Relaxed structures: amorphous SiO2/HfO2 with an oxide layer of 50% Ho and 50% Sc

Each slab has the added oxide between SiO2 below and HfO2 above. Learned potentials melted, quenched and relaxed it. DFT then relaxed only its middle, for up to 12 steps.

A slab (Hf24Ho4O108Sc4Si24), relaxed in r2SCAN:
164
Lattice="10.5 0 0 0 10.5 0 0 0 29" pbc="T T F"
O 8.869 8.301 5.316
O 10.175 5.834 5.437
O 0.759 0.532 5.573
O 0.396 3.266 5.619
O 6.502 7.397 5.563
O 6.655 10.052 5.566
O 6.299 2.237 5.702
O 8.28 4 5.717
O 0.887 8.255 5.878
Si 10.03 7.358 6.004
Si 7.415 8.677 5.96
Si 9.808 4.388 6.112
O 5.803 4.938 6.115
Si 6.811 3.659 6.309
Si 0.844 1.93 6.424
Si 6.358 0.833 6.547
Si 0.954 9.727 6.559
Si 6.037 6.415 6.758
O 2.39 1.992 6.987
O 2.43 9.941 7.227
O 4.859 0.7 7.263
O 7.738 0.859 7.446
O 4.779 7.23 7.4
O 10.222 1.77 7.623
O 9.678 7.114 7.567
O 7.6 8.695 7.602
O 10.159 9.803 7.581
Si 3.263 0.778 7.697
O 9.866 4.404 7.726
O 6.827 3.411 7.905
O 7.197 6.24 7.917
Si 9.21 0.554 8.093
Si 8.287 7.394 8.335
O 2.878 5.903 8.467
O 4.265 3.652 8.724
Si 3.914 7.117 8.743
O 1.431 3.791 9.149
Si 5.814 3.225 9.163
Si 2.921 4.462 9.248
Si 10.489 4.591 9.203
O 3.293 0.962 9.34
O 3.071 8.346 9.317
O 0.429 6.114 9.568
O 8.887 0.622 9.653
O 6.28 1.752 9.665
O 8.719 7.63 9.849
O 5.064 6.679 9.871
O 5.987 4.193 10.441
O 9.322 4.325 10.362
Si 7.538 1.05 10.475
Si 10.16 7.194 10.493
O 0.633 8.463 10.606
Si 2.252 8.457 10.729
O 3.138 4.744 10.822
Si 5.783 5.704 10.95
Si 3.325 0.779 10.965
O 6.964 10.091 10.993
O 2.635 9.871 11.324
O 7.293 6.01 11.428
O 4.766 0.737 11.747
O 7.949 1.958 11.702
Si 8.713 5.181 11.665
O 2.642 7.224 11.68
O 2.506 1.924 11.783
O 9.785 6.421 11.871
Si 3.145 5.744 12.085
Si 5.951 10.212 12.236
O 4.824 5.881 12.315
O 5.205 8.911 12.801
O 8.565 4.36 13.04
O 2.359 5.164 13.316
Si 2.408 1.853 13.431
O 6.759 0.22 13.599
Ho 8.225 2.15 13.741
O 2.214 0.28 13.876
Sc 5.569 7.275 14.021
O 3.843 2.201 14.137
O 1.15 2.632 14.067
O 7.712 7.367 14.159
O 9.316 0.402 14.335
Hf 8.071 9.264 14.714
Ho 4.265 10.159 14.699
Sc 1.116 4.518 14.788
O 3.772 7.685 14.755
O 5.689 5.508 14.925
Ho 7.828 5.25 14.976
O 6.66 3.024 15.142
Sc 4.653 3.824 15.066
O 10.081 8.633 15.068
Sc 0.608 10.391 15.066
O 9.707 4.088 15.542
O 6.096 8.866 15.503
O 2.858 4.6 15.835
O 0.886 6.456 15.85
O 2.579 9.484 16.083
Hf 2.622 7.364 16.258
O 5.333 0.69 16.409
O 8.579 1.958 16.729
Hf 9.927 7.573 16.78
O 8.37 9.323 16.811
O 8.607 6.096 16.887
O 0.488 0.214 17.114
Hf 6.509 2.288 17.052
O 4.749 3.373 17.156
Hf 6.194 9.503 17.422
Hf 9.436 3.708 17.509
O 1.048 3.774 17.741
O 7.434 4.065 17.805
Hf 3.099 4.304 17.779
O 3.486 6.31 17.794
O 1.222 8.148 17.82
Hf 9.153 0.472 18.044
Hf 2.451 10.269 17.979
O 4.301 9.183 18.124
O 7.067 0.609 18.366
O 6.599 7.77 18.5
O 2.485 1.656 18.692
O 9.415 7.413 18.842
O 9.857 2.173 18.945
Hf 7.76 5.952 18.913
Ho 4.69 7.259 19.323
O 9.376 4.849 19.54
Hf 1.141 2.794 19.575
O 2.45 4.429 19.744
O 5.96 5.462 19.695
Hf 0.46 8.216 19.68
O 9.782 9.882 19.673
O 2.215 9.479 19.756
O 0.736 1.179 21.314
O 4.239 1.175 21.314
O 7.744 1.178 21.318
O 0.74 6.43 21.326
O 4.242 6.425 21.323
O 7.747 6.427 21.322
O 0.743 3.903 21.522
O 4.239 3.898 21.512
O 7.744 3.901 21.517
O 0.743 9.15 21.514
O 4.244 9.148 21.508
O 7.748 9.15 21.512
Hf 2.492 5.016 21.81
Hf 5.992 5.016 21.803
Hf 9.494 5.019 21.81
Hf 2.494 10.265 21.794
Hf 5.995 10.265 21.797
Hf 9.495 10.269 21.8
Hf 0.741 2.427 22.904
Hf 4.24 2.427 22.899
Hf 7.742 2.43 22.904
Hf 0.744 7.683 22.909
Hf 4.245 7.681 22.904
Hf 7.746 7.681 22.905
O 2.49 1.134 23.265
O 5.991 1.134 23.27
O 9.492 1.137 23.275
O 2.493 3.576 23.337
O 5.988 3.576 23.327
O 9.491 3.578 23.336
O 2.494 6.388 23.28
O 5.997 6.385 23.275
O 9.493 6.389 23.284
O 2.497 8.83 23.327
O 5.995 8.828 23.326
O 9.495 8.832 23.332

A slab (Hf24Ho4O108Sc4Si24), relaxed in r2SCAN:
164
Lattice="10.5 0 0 0 10.5 0 0 0 29" pbc="T T F"
O 4.819 0.511 5.425
O 2.461 5.691 5.588
O 5.513 8.206 5.577
O 7.657 6.452 5.73
O 1.726 8.403 5.692
O 7.354 10.024 5.692
O 10.147 10.12 5.665
O 2.208 0.648 5.753
O 3.628 3.132 5.779
O 5.112 5.533 5.765
O 10.402 6.494 5.959
Si 5.764 9.775 6.02
Si 3.611 1.467 6.101
Si 3.704 4.766 6.191
Si 6.106 6.777 6.168
Si 1.471 6.856 6.226
Si 1.202 9.896 6.171
Si 8.765 9.824 6.509
Si 8.962 6.721 6.7
O 8.879 8.307 7.105
O 5.441 9.821 7.627
O 8.666 0.412 7.699
O 3.866 1.414 7.702
O 8.414 3.063 7.847
O 3.632 4.993 7.812
O 1.766 6.825 7.835
O 6.324 6.992 7.774
O 1.096 9.805 7.776
O 8.94 5.704 7.98
Si 5.03 0.634 8.518
Si 7.987 1.631 8.496
O 6.371 1.542 8.569
Si 3.048 6.274 8.656
Si 8.961 4.293 8.777
O 4.09 7.516 8.855
O 0.04 3.918 9.137
Si 1.044 10.387 9.24
O 0.898 1.49 9.325
Si 5.658 7.224 9.252
O 2.451 9.981 9.834
O 8.88 1.718 9.861
Si 10.339 2.503 9.967
O 4.78 0.27 10.069
O 2.604 5.62 10.058
O 8.262 4.519 10.184
O 5.756 5.88 10.212
O 6.387 8.361 10.182
O 10.403 9.707 10.158
Si 3.376 0.256 10.874
O 2.918 1.768 11.132
O 4.514 3.724 11.238
O 2.433 7.802 11.353
O 10.269 2.692 11.62
Si 5.218 5.125 11.6
Si 2.591 6.212 11.561
O 8.632 8.536 11.566
Sc 7.987 5.761 11.655
Si 6.965 8.613 11.723
Si 9.918 9.501 11.66
O 7.527 1.956 12.18
Si 3.784 2.641 12.195
O 4.049 6.022 12.274
O 3.173 10.025 12.298
O 6.492 10.021 12.352
O 9.499 0.31 12.504
Si 9.098 1.881 12.536
O 1.422 5.706 12.487
O 6.465 4.849 12.574
O 6.773 7.295 12.596
Si 2.237 8.744 12.628
O 0.569 8.944 12.691
O 4.968 1.688 12.814
Si 6.435 1.037 13.015
O 2.763 3.175 13.311
O 9.017 5.439 13.285
Ho 0.386 4.202 13.454
O 9.397 2.524 13.982
O 2.678 8.22 14.06
Sc 7.407 6.026 14.435
O 6.923 1.067 14.553
Ho 9.758 8.909 14.992
O 8.074 7.632 15.144
O 3.41 0.601 15.199
O 1.272 4.383 15.375
Sc 7.968 2.491 15.523
Ho 2.955 2.708 15.467
Sc 2.576 6.166 15.531
O 0.729 0.059 15.58
O 7.055 4.248 15.596
O 0.793 7.67 15.729
Hf 2.656 9.457 15.73
O 4.073 4.646 15.921
O 3.933 7.473 16.219
O 9.472 2.322 17.022
Hf 5.608 4.142 17.183
O 9.538 9.32 17.232
O 1.672 2.322 17.332
O 6.847 2.272 17.299
O 4.341 2.352 17.277
O 4.179 9.687 17.345
O 1.748 6.02 17.438
O 9.482 6.007 17.372
O 6.392 6.072 17.431
O 6.71 9.524 17.419
Hf 0.29 0.65 17.515
Ho 0.295 4.202 17.473
Hf 5.455 7.88 17.544
O 1.623 9.38 17.574
Hf 5.492 0.718 17.821
Hf 0.24 7.592 17.757
O 4.084 4.369 18.745
Hf 2.943 2.516 18.917
Hf 8.186 2.454 18.912
Hf 8.05 5.916 18.859
Hf 8.155 9.399 18.899
O 9.283 0.669 18.994
Hf 2.913 5.938 19.044
O 4.059 7.653 18.998
Hf 2.941 9.51 19.037
O 9.235 4.139 19.073
O 6.737 4.137 19.215
O 9.239 7.69 19.204
O 1.52 0.708 19.331
O 4.08 0.773 19.291
O 6.754 0.718 19.412
O 1.59 4.168 19.376
O 1.508 7.673 19.435
O 6.731 7.752 19.35
O 2.646 2.442 21.035
O 2.641 5.941 21.034
O 2.647 9.455 21.036
O 7.898 2.442 21.053
O 7.893 5.946 21.052
O 7.902 9.452 21.053
O 0.116 2.442 21.239
O 5.372 2.444 21.245
O 0.113 5.941 21.235
O 5.368 5.946 21.239
O 0.119 9.444 21.241
O 5.373 9.447 21.244
Hf 1.233 0.694 21.521
Hf 6.488 0.696 21.538
Hf 1.229 4.192 21.518
Hf 6.484 4.195 21.535
Hf 1.228 7.693 21.517
Hf 6.483 7.695 21.536
Hf 3.893 2.444 22.625
Hf 9.15 2.44 22.635
Hf 3.892 5.944 22.623
Hf 9.147 5.94 22.634
Hf 3.896 9.447 22.624
Hf 9.152 9.442 22.636
O 2.602 0.699 22.996
O 7.856 0.695 23.014
O 2.599 4.196 22.992
O 7.852 4.194 23.009
O 2.599 7.696 22.986
O 7.853 7.695 23.009
O 5.042 0.694 23.058
O 10.3 0.691 23.056
O 5.038 4.197 23.053
O 10.295 4.191 23.053
O 5.038 7.695 23.054
O 10.295 7.689 23.051

A slab (Hf24Ho4O108Sc4Si24), relaxed in r2SCAN:
164
Lattice="10.5 0 0 0 10.5 0 0 0 29" pbc="T T F"
O 3.032 5.545 5.423
O 3.666 2.724 5.5
O 1.016 7.548 5.457
O 10.329 9.98 5.648
O 8.821 7.913 5.724
O 6.169 8.656 5.848
O 4.324 0.111 5.884
O 1.853 0.997 6.031
O 9.912 2.078 6.144
O 6.963 6.157 6.088
Si 2.386 6.914 6.105
O 3.54 8.05 6.085
Si 10.304 8.427 6.126
Si 3.625 4.202 6.189
Si 3.38 1.358 6.351
Si 7.364 7.682 6.391
Si 4.714 9.126 6.429
Si 0.332 0.782 6.467
O 7.902 3.769 6.576
O 5.187 4.408 6.557
O 10.488 4.592 6.868
Si 6.7 4.818 6.934
Si 9.413 3.357 7.012
O 2.556 3.998 7.413
O 1.871 6.428 7.589
Si 1.29 4.928 7.824
O 10.494 8.426 7.756
O 3.558 1.579 7.958
O 7.48 7.823 7.991
O 4.841 9.188 8.03
O 0.295 0.471 8.07
O 6.757 5.049 8.545
O 9.469 2.91 8.572
Si 10.331 9.633 8.846
O 4.723 3.605 9.172
Si 4.246 2.063 9.326
O 0.796 4.661 9.328
O 8.799 9.704 9.383
Si 7.676 8.477 9.459
Si 4.973 9.784 9.526
O 5.328 0.866 9.586
Si 5.967 4.421 9.812
Si 10.29 3.516 9.874
O 6.288 9.014 10.101
O 0.828 9.422 10.112
O 3.58 9.507 10.327
O 6.839 3.188 10.415
O 8.323 7.425 10.49
O 3.218 1.946 10.561
O 0.721 2.482 10.783
O 9.211 4.096 10.918
O 5.516 5.511 10.876
Si 2.188 9.03 11.036
Si 2.218 2.863 11.426
Si 8.032 3.1 11.474
O 2.613 4.387 11.48
O 2.364 7.484 11.469
O 8.616 1.661 11.808
Si 8.755 7.548 12.051
Ho 10.036 0.181 12.232
Ho 3.885 5.903 12.168
O 10.298 7.227 12.265
O 1.647 9.754 12.405
O 8.561 9.075 12.655
O 7.47 3.75 12.858
O 7.785 6.54 12.873
O 2.248 2.309 12.988
Si 7.142 5.206 13.491
Hf 1.283 7.69 13.478
O 3.623 7.636 13.709
O 5.587 5.471 13.773
O 4.697 2.013 14.223
Si 3.308 2.764 14.184
O 3.303 4.405 14.332
O 9.753 0.694 14.371
O 1.156 6.039 14.463
O 0.34 8.914 14.722
O 7.933 4.894 14.89
Ho 8.407 9.381 14.901
O 7.108 0.656 15.031
Sc 8.449 2.138 15.038
Si 4.148 8.489 14.979
O 3.375 9.926 15.097
Sc 1.21 4.332 15.299
O 5.749 8.815 15.267
Ho 1.293 0.234 15.512
O 2.404 2.411 15.516
Sc 5.18 0.607 15.561
O 10.116 3.187 15.565
Sc 4.597 5.592 15.568
O 8.852 7.264 16.009
Si 7.992 5.891 16.163
O 3.704 7.4 16.157
O 6.426 6.311 16.419
O 8.429 1.818 17.09
O 4.54 1.657 17.218
O 4.146 4.511 17.195
O 8.656 4.862 17.265
O 8.21 9.524 17.253
O 1.114 1.632 17.437
O 1.257 4.255 17.37
O 1.26 9.543 17.41
Hf 6.307 8.296 17.54
O 4.652 9.586 17.513
O 1.122 7.047 17.592
Hf 2.934 2.77 17.677
Hf 9.976 2.91 17.668
Hf 9.808 8.023 17.911
Hf 2.92 8.075 18.005
O 4.958 7.176 18.47
O 7.83 7.248 18.457
Hf 8.115 0.412 18.883
Hf 4.793 0.437 19.023
Hf 1.151 5.525 19.015
Hf 1.143 0.289 19.053
Hf 4.558 5.332 19.052
O 2.926 1.406 19.206
O 9.873 1.431 19.201
O 6.483 1.457 19.154
Hf 8.229 5.458 19.16
O 2.83 6.569 19.348
O 2.91 4.037 19.45
O 9.9 4.101 19.429
O 6.406 4.561 19.444
O 9.974 6.629 19.374
O 6.46 9.416 19.368
O 9.932 9.38 19.42
O 2.839 9.38 19.528
O 1.156 0.041 21.159
O 4.663 0.043 21.154
O 8.166 0.037 21.163
O 1.152 5.288 21.16
O 4.662 5.288 21.156
O 8.158 5.287 21.159
O 1.156 2.764 21.348
O 4.659 2.767 21.349
O 8.157 2.76 21.349
O 4.665 8.018 21.339
O 1.161 8.016 21.351
O 8.167 8.013 21.351
Hf 2.907 3.884 21.641
Hf 6.411 3.884 21.643
Hf 9.906 3.883 21.641
Hf 2.914 9.135 21.637
Hf 6.417 9.136 21.638
Hf 9.913 9.136 21.648
Hf 1.159 1.299 22.74
Hf 4.661 1.301 22.738
Hf 8.159 1.299 22.744
Hf 1.157 6.55 22.74
Hf 8.16 6.548 22.741
Hf 4.66 6.553 22.733
O 2.915 0.011 23.105
O 6.411 0.012 23.107
O 9.914 0.011 23.12
O 2.908 5.263 23.105
O 6.411 5.262 23.111
O 9.908 5.259 23.111
O 2.908 2.452 23.168
O 6.408 2.453 23.172
O 9.907 2.451 23.169
O 2.914 7.702 23.162
O 6.408 7.703 23.163
O 9.91 7.701 23.176

A slab (Hf24Ho4O108Sc4Si24), relaxed in r2SCAN:
164
Lattice="10.5 0 0 0 10.5 0 0 0 29" pbc="T T F"
O 9.397 2.346 5.239
O 8.346 4.826 5.246
O 0.727 4.237 5.272
Si 9.644 3.925 5.641
O 1.41 1.772 5.708
O 10.32 10.194 5.73
O 3.377 3.662 5.916
O 6.551 6.678 5.852
Si 10.37 1.303 6.025
Si 1.814 3.294 6.119
O 2.364 9.515 6.234
Si 7.235 5.285 6.362
O 6.019 4.172 6.507
O 4.699 8.564 6.458
Si 0.819 9.331 6.684
O 4.219 6.012 6.777
Si 5.361 7.169 6.844
Si 4.443 4.417 6.9
O 0.429 7.787 7.013
O 9.6 4.135 7.227
Si 3.451 9.07 7.362
O 9.992 1.498 7.606
O 1.483 3.366 7.717
O 7.773 5.666 7.872
O 2.749 7.837 8.199
O 0.869 9.965 8.184
Si 0.24 4.218 8.346
O 4.112 3.984 8.425
Si 1.226 7.245 8.361
O 5.928 7.349 8.372
O 4.053 10.207 8.365
O 0.948 5.666 8.457
Si 10.428 0.563 8.86
Si 7.105 6.51 9.143
O 9.006 0.119 9.527
Si 4.762 0.182 9.734
O 4.537 1.772 9.735
O 10.257 3.52 9.702
O 6.386 0.013 9.77
Si 3.875 3.208 9.797
O 0.794 7.803 9.806
O 8.11 7.47 10.012
O 0.757 1.16 10.117
O 2.322 3.244 10.175
O 6.47 5.521 10.271
Si 0.894 2.694 10.527
Si 7.767 0.267 10.57
O 4.484 4.045 10.995
O 4.043 9.942 10.979
O 0.342 5.618 11.202
O 7.809 1.767 11.301
Si 0.747 7.194 11.289
Si 5.612 5.012 11.544
Si 8.382 7.973 11.585
O 7.964 9.581 11.693
O 9.992 7.969 11.96
O 0.608 3.092 12.097
O 2.166 7.263 12.084
O 8.858 4.207 12.204
O 3.174 1.475 12.363
Si 7.794 2.981 12.402
Si 10.437 4.608 12.378
O 4.779 6.171 12.363
Si 4.035 0.123 12.482
O 6.468 3.954 12.493
O 7.632 7.037 12.644
O 5.588 0.299 12.854
O 2.519 4.817 12.902
Si 3.204 6.256 12.913
Sc 2.417 2.909 13.369
O 3.253 9.664 13.582
O 10.45 5.318 13.81
O 8.116 2.327 13.858
Sc 7.023 0.317 14.181
Ho 8.284 5.807 14.279
O 3.286 6.846 14.428
O 0.886 2.711 14.816
O 3.704 2.974 14.896
O 6.938 8.941 15.055
O 6.288 5.165 15.214
O 9.449 7.429 15.181
Si 2.883 9.767 15.165
Ho 1.035 6.712 15.306
Ho 5.281 7.492 15.301
O 5.891 1.315 15.377
O 8.909 0.381 15.497
Hf 9.609 2.313 15.547
O 2.229 0.69 15.63
Hf 5.567 3.302 15.713
O 1.675 8.816 15.784
O 4.235 9.37 16.002
O 8.899 4.11 16.122
Hf 8.579 8.944 16.292
Hf 2.36 2.824 16.422
O 1.612 4.84 16.367
O 4.222 4.018 17.036
O 0.278 1.857 17.307
Sc 1.266 10.327 17.333
Ho 5.404 0.293 17.402
O 5.633 7.11 17.355
O 8.034 7.259 17.352
O 6.345 2.429 17.497
O 0.161 6.76 17.621
O 3.378 1.395 17.686
Sc 8.779 5.452 17.712
O 10.022 9.427 17.817
O 7.251 9.636 17.847
O 3.24 6.439 18.117
Hf 1.495 5.402 18.289
Hf 5.045 5.4 18.265
O 2.057 3.515 18.573
O 7.072 4.811 18.587
O 10.156 4.454 18.893
Hf 6.786 7.994 18.872
O 1.849 9.154 18.885
O 4.933 9.2 18.971
Hf 10.459 8.039 19.234
Hf 10.491 2.554 19.282
Hf 3.501 2.373 19.432
Hf 6.748 2.921 19.358
Hf 3.447 8.04 19.398
O 4.865 3.914 19.635
O 8.617 1.954 19.685
O 5.292 1.413 19.79
O 8.664 7.204 19.774
O 1.615 1.458 19.905
O 1.508 6.763 19.911
O 5.181 6.756 19.877
O 3.393 2.773 21.49
O 6.894 2.775 21.491
O 10.387 2.777 21.492
O 3.393 8.025 21.502
O 6.894 8.027 21.503
O 10.386 8.028 21.505
O 3.395 0.246 21.688
O 6.896 0.247 21.691
O 10.394 0.248 21.691
O 3.396 5.5 21.694
O 6.897 5.5 21.695
O 10.396 5.502 21.698
Hf 1.645 1.362 21.973
Hf 5.147 1.361 21.973
Hf 8.644 1.365 21.976
Hf 1.645 6.614 21.987
Hf 5.147 6.613 21.987
Hf 8.645 6.617 21.991
Hf 3.396 4.024 23.076
Hf 6.896 4.024 23.079
Hf 10.395 4.026 23.079
Hf 3.395 9.28 23.082
Hf 6.895 9.279 23.085
Hf 10.394 9.281 23.086
O 1.644 2.731 23.444
O 5.145 2.73 23.445
O 8.643 2.732 23.451
O 1.649 5.172 23.51
O 5.146 5.171 23.509
O 8.647 5.173 23.511
O 1.642 7.985 23.457
O 5.144 7.984 23.459
O 8.642 7.985 23.465
O 1.646 10.427 23.504
O 5.144 10.427 23.505
O 8.645 10.428 23.507

A slab (Hf24Ho4O108Sc4Si24), relaxed in r2SCAN:
164
Lattice="10.5 0 0 0 10.5 0 0 0 29" pbc="T T F"
O 9.19 0.723 5.217
O 6.332 1.3 5.196
O 3.861 0.31 5.359
O 1.359 10.039 5.443
O 3.289 8.157 5.623
O 3.444 5.372 5.776
Si 7.74 1.018 5.97
Si 4.929 1.329 6.05
Si 2.856 9.693 6.005
Si 10.483 0.13 6.088
O 4.402 2.863 6.13
Si 3.821 6.833 6.402
O 5.456 6.79 6.419
Si 3.469 4.04 6.725
O 7.414 4.981 6.689
O 1.947 3.514 6.775
O 8.003 7.577 6.785
O 7.447 10.14 6.752
O 9.841 3.925 6.923
O 0.426 1.409 6.958
O 7.867 2.301 6.957
O 9.927 9.384 6.961
Si 6.879 6.454 7.114
Si 0.567 2.962 7.349
Si 8.284 3.799 7.385
Si 8.409 9.022 7.39
O 5.157 0.792 7.583
O 3.045 9.826 7.636
O 3.082 6.84 7.88
O 3.98 4.497 8.23
O 5.314 8.679 8.403
Si 4.472 10.071 8.409
O 6.716 6.516 8.733
O 0.556 2.949 8.967
O 8.104 3.951 8.977
O 8.279 9.181 8.982
Si 3.409 5.791 9.101
Si 6.715 8.178 9.281
O 4.024 0.251 9.763
Si 9.727 3.593 9.865
O 2.091 5.325 9.916
O 4.547 6.109 10.145
Ho 5.973 4.605 10.466
O 4.994 2.682 10.628
O 10.269 4.868 10.699
O 6.559 8.222 10.839
Si 4.478 1.227 10.94
O 9.143 2.515 10.914
Si 1.24 5.349 11.289
O 3.5 8.555 11.262
O 5.709 0.247 11.535
O 7.552 5.42 11.764
O 1.376 6.867 11.89
O 3.238 1.129 11.988
Sc 5.242 8.613 12.186
Si 2.382 8.1 12.316
O 8.48 0.406 12.393
Si 8.629 2.06 12.38
O 1.653 4.235 12.451
O 5.201 5.124 12.635
Si 6.855 0.542 12.656
O 6.979 2.198 12.711
O 1.581 9.508 12.735
Si 6.659 5.839 13.013
Si 2.319 0.432 13.108
O 1.242 1.657 13.489
O 6.377 7.387 13.488
O 9.372 2.75 13.597
O 3.388 7.613 13.568
O 6.323 9.977 13.728
Si 1.743 3.26 13.775
O 9.835 6.301 13.889
O 3.286 3.029 14.32
O 3.215 0.134 14.41
Sc 4.936 4.268 14.389
O 7.026 5.039 14.392
Sc 9.05 4.626 14.502
O 0.774 3.844 14.987
Sc 6.611 8.607 15.141
Si 3.367 7.163 15.176
O 5.721 2.548 15.419
O 3.797 5.595 15.368
Hf 10.225 7.217 15.5
O 8.654 8.518 15.547
O 1.8 7.465 15.649
Ho 10.256 1.739 15.65
Hf 3.811 1.358 15.84
O 4.627 8.06 15.813
O 8.32 3.298 16.015
O 8.026 0.822 16.196
Si 7.126 2.179 16.206
O 5.408 0.061 16.309
O 1.852 1.863 16.263
O 9.414 5.629 16.376
Ho 1.77 3.869 17.212
O 0.069 0.195 17.487
O 3.166 0.122 17.596
O 3.817 2.723 17.591
O 10.255 2.83 17.606
O 6.718 8.29 17.572
Ho 8.667 9.463 17.585
O 6.799 5.266 17.737
O 10.438 8.076 17.679
Hf 4.873 9.266 17.678
O 6.685 2.604 17.762
Hf 8.849 4.37 17.915
O 3.199 8.125 17.921
Hf 1.564 9.378 18.141
O 3.315 5.216 18.162
Hf 5.131 4.236 18.278
O 0.354 5.209 18.46
O 5.236 0.334 19.164
O 8.537 0.453 19.203
Hf 3.331 1.492 19.225
Hf 10.374 1.565 19.187
Hf 6.867 6.862 19.174
Hf 10.232 6.858 19.318
Hf 6.864 1.468 19.401
O 8.542 5.704 19.436
Hf 3.493 6.798 19.355
O 1.702 2.774 19.546
O 1.585 0.224 19.606
O 8.681 2.958 19.695
O 5.232 5.658 19.7
O 5.098 8.129 19.674
O 8.557 8.183 19.663
O 5.097 2.881 19.806
O 1.568 7.901 19.76
O 3.362 1.733 21.392
O 6.864 1.732 21.392
O 10.365 1.732 21.391
O 3.363 6.982 21.396
O 6.861 6.984 21.396
O 10.366 6.983 21.395
O 3.363 4.255 21.588
O 6.864 4.255 21.586
O 10.363 4.254 21.584
O 3.366 9.507 21.585
O 6.862 9.504 21.589
O 10.363 9.504 21.586
Hf 1.613 3.137 21.876
Hf 5.113 3.137 21.876
Hf 8.613 3.136 21.876
Hf 1.614 8.387 21.879
Hf 5.112 8.385 21.882
Hf 8.613 8.386 21.88
Hf 3.365 0.471 22.974
Hf 6.864 0.47 22.975
Hf 10.364 0.471 22.972
Hf 3.363 5.721 22.977
Hf 6.863 5.721 22.975
Hf 10.364 5.72 22.974
O 1.612 1.76 23.349
O 5.114 1.755 23.343
O 8.613 1.756 23.345
O 8.613 7.007 23.349
O 1.611 4.569 23.403
O 5.114 4.565 23.405
O 8.614 4.567 23.403
O 1.613 7.011 23.352
O 5.11 7.006 23.351
O 1.615 9.821 23.402
O 5.112 9.815 23.41
O 8.614 9.817 23.407

A slab (Hf24Ho4O108Sc4Si24), relaxed in r2SCAN:
164
Lattice="10.5 0 0 0 10.5 0 0 0 29" pbc="T T F"
O 3.067 4.83 5.321
O 5.625 4.54 5.441
O 4.667 7.1 5.389
O 2.52 8.545 5.516
O 5.421 1.825 5.702
O 1.335 2.779 5.731
Si 4.436 5.567 5.835
O 4.965 9.688 5.834
O 0.708 10.421 5.773
O 0.04 7.7 5.851
O 9.241 5.176 5.961
Si 4.02 8.399 6.125
O 3.071 0.876 6.222
O 7.597 3.036 6.2
Si 1.106 8.886 6.233
Si 1.522 1.25 6.336
Si 5.995 3.208 6.306
Si 2.011 4.146 6.363
Si 4.64 0.647 6.467
Si 10.241 6.297 6.629
O 1.077 5.396 6.817
Si 8.636 4.002 6.931
O 4.352 5.691 7.456
O 9.753 3.099 7.672
O 2.792 3.655 7.716
O 5.402 3.393 7.83
O 3.855 8.33 7.755
O 1.115 1.322 7.881
O 1.316 8.785 7.86
O 9.558 6.74 8.048
O 5.012 0.699 8.052
O 7.817 4.798 8.087
Si 4.153 4.334 8.315
Si 10.461 2.067 8.69
Si 2.661 8.774 8.777
Si 8.626 5.834 9.017
O 2.886 10.286 9.285
Si 4.235 0.618 9.44
O 9.473 1.064 9.541
O 0.719 2.912 9.83
O 4.327 4.874 9.812
O 9.722 5.108 10.027
O 7.599 6.613 9.975
O 3.804 2.067 10.088
O 2.513 7.938 10.13
O 5.229 10.364 10.447
O 1.874 5.061 10.479
Si 0.466 4.271 10.641
Si 8.855 1.37 11.042
Si 3.358 5.126 11.064
O 8.46 2.885 11.161
O 7.6 0.379 11.404
Si 7.238 6.505 11.566
Si 3.899 2.361 11.674
Si 2.263 7.688 11.717
Si 6.038 0.318 11.761
O 0.707 7.259 11.831
O 6.763 5.016 12.05
O 3.416 6.476 11.954
O 6.231 7.61 12.031
O 3.879 3.947 12.079
O 5.373 1.833 12.158
O 0.328 3.937 12.22
O 9.951 1.023 12.282
O 8.73 6.513 12.357
O 2.826 1.681 12.656
Ho 8.71 4.135 12.847
Si 9.983 7.421 12.895
O 2.699 8.653 12.916
O 9.523 8.97 12.941
O 5.517 10.002 13.024
Ho 4.792 7.962 13.537
Si 9.82 10.434 13.521
Sc 5.788 4.244 13.675
Ho 1.096 2.502 13.841
O 7.336 2.603 13.848
O 0.723 0.092 14.32
Ho 4.257 0.91 14.266
O 10.424 6.882 14.319
O 8.627 0.401 14.505
O 2.141 4.242 14.614
O 4.835 5.819 14.589
O 9.915 3.722 14.748
O 4.819 2.979 14.839
O 7.307 4.989 14.933
Si 7.492 1.457 14.972
O 3.862 9.498 15.218
O 6.39 8.034 15.326
O 6.149 0.611 15.36
Sc 1.9 9.203 15.404
Sc 0.887 5.586 15.482
O 2.581 1.815 15.756
Hf 3.457 3.714 16.037
Hf 6.058 6.248 16.134
O 1.948 7.332 16.159
Hf 8.653 4.093 16.273
O 7.883 2.192 16.383
Hf 5.824 9.496 16.588
O 10.202 5.109 17.04
O 2.08 4.917 17.127
O 4.642 7.726 17.213
O 4.631 5.15 17.284
O 1.355 10.072 17.272
O 7.536 5.543 17.369
O 7.574 10.171 17.441
Hf 3.036 6.663 17.712
O 4.36 10.468 17.689
Hf 2.541 1.239 17.804
O 3.859 2.787 17.927
O 8.986 3.296 18.348
Sc 7.718 1.628 18.462
O 1.199 2.532 18.478
Hf 0.764 4.405 18.743
O 9.68 8.264 18.861
O 6.46 3.175 18.979
O 2.551 8.14 19.031
O 6.135 8.463 18.961
Hf 0.681 9.441 19.11
Hf 4.72 4.159 19.155
Hf 7.896 4.771 19.193
Hf 4.285 9.232 19.225
Hf 7.937 9.259 19.199
O 9.581 0.281 19.534
O 2.724 5.347 19.473
O 2.655 0.238 19.622
O 6.53 0.449 19.678
O 9.73 5.496 19.672
O 6.069 5.622 19.676
O 0.944 4.349 21.255
O 4.441 4.347 21.256
O 7.941 4.348 21.254
O 0.942 9.599 21.253
O 4.441 9.597 21.254
O 7.942 9.598 21.251
O 0.944 1.626 21.447
O 4.443 1.625 21.448
O 7.942 1.625 21.447
O 0.943 6.875 21.448
O 7.943 6.874 21.447
O 4.442 6.874 21.451
Hf 2.692 0.512 21.738
Hf 6.192 0.512 21.737
Hf 9.693 0.513 21.736
Hf 2.692 5.761 21.74
Hf 6.192 5.761 21.739
Hf 9.693 5.762 21.738
Hf 0.943 3.097 22.837
Hf 4.443 3.097 22.839
Hf 7.943 3.097 22.838
Hf 0.943 8.349 22.838
Hf 4.444 8.347 22.838
Hf 7.943 8.348 22.835
O 2.69 4.392 23.214
O 6.192 4.393 23.213
O 9.692 4.391 23.211
O 2.69 9.643 23.211
O 6.193 9.643 23.21
O 9.691 9.642 23.208
O 2.694 1.95 23.262
O 9.692 1.95 23.261
O 6.193 1.952 23.262
O 2.693 7.201 23.263
O 6.194 7.203 23.261
O 9.693 7.201 23.263
